Computed properties of LaPdAuSn2 (P4/nmm)

The starting structure is a guess, made by putting other elements into a known structure and scaling its cell.

Method
r2SCAN: meta-GGA DFT (our DFT code), gave the structure
PBEsol: plane-wave DFT (our DFT code), relaxed for itself
PET-MAD-S 1.6: machine-learned potential, relaxed for itself
HSE12: hybrid DFT (our DFT code), at the r2SCAN geometry

Computing times, on virtual CPUs of a shared AMD EPYC server
Method | k-points | One run
r2SCAN (our DFT code) | 7×7×3 | 51 s on 1 CPU
r2SCAN (VASP) | 7×7×3 | not given
PBEsol (our DFT code) | 7×7×3 | 33 s on 1 CPU
r2SCAN+SOC (our DFT code) | 7×7×3 | 66 s on 2 CPUs
MGGAC (VASP) | 7×7×3 | not given
HSE06 (our DFT code) | 7×7×3 | 56 s on 8 CPUs
HSE12 (our DFT code) | 7×7×3 | 72 s on 8 CPUs
PET-MAD-S 1.6 | n/a | under 1 s on 1 CPU
One run is the wall time to compute the 10-atom cell from scratch, at fixed geometry with those k-points, plus any analysis of its bands, orbitals and charges, which differs between methods.

HSE12 tends to make a metal's bands too wide and its moments too large, so a GGA is often nearer to measurement. HSE12 is a refit of the screened hybrid HSE06, with more exact exchange. The density of states is a broadened average over interpolated bands, and can be 20% or more from the value at the Fermi level itself.

Structure
The crystal is tetragonal (P4/nmm). Its primitive cell in extended XYZ format, in Å:
10
Lattice="4.6623 0 0 0 4.6623 0 0 0 10.7881" pbc="T T T"
Pd 2.331 0 6.701
Pd 0 2.331 4.088
Sn 0 0 5.394
Sn 2.331 2.331 5.394
Sn 2.331 0 9.287
Sn 0 2.331 1.501
La 2.331 0 2.636
La 0 2.331 8.152
Au 0 0 0
Au 2.331 2.331 0

Stability
At 0 K, PBEsol finds a vibration that is very soft or unstable.

Properties
Formation energy (eV/atom): r2SCAN gives −0.797, PBEsol gives −0.786, PET-MAD-S 1.6 gives −0.772
Volume per atom (Å³): r2SCAN gives 23.45, PBEsol gives 22.83, PET-MAD-S 1.6 gives 23.36
Density of states at E_F (states/eV per atom): r2SCAN gives 0.39, PBEsol gives 0.40, HSE12 gives 0.31
Highest phonon at Γ (cm⁻¹): PBEsol gives 215, PET-MAD-S 1.6 gives 204

It has no band gap in r2SCAN. It has none in HSE06 or HSE12 either.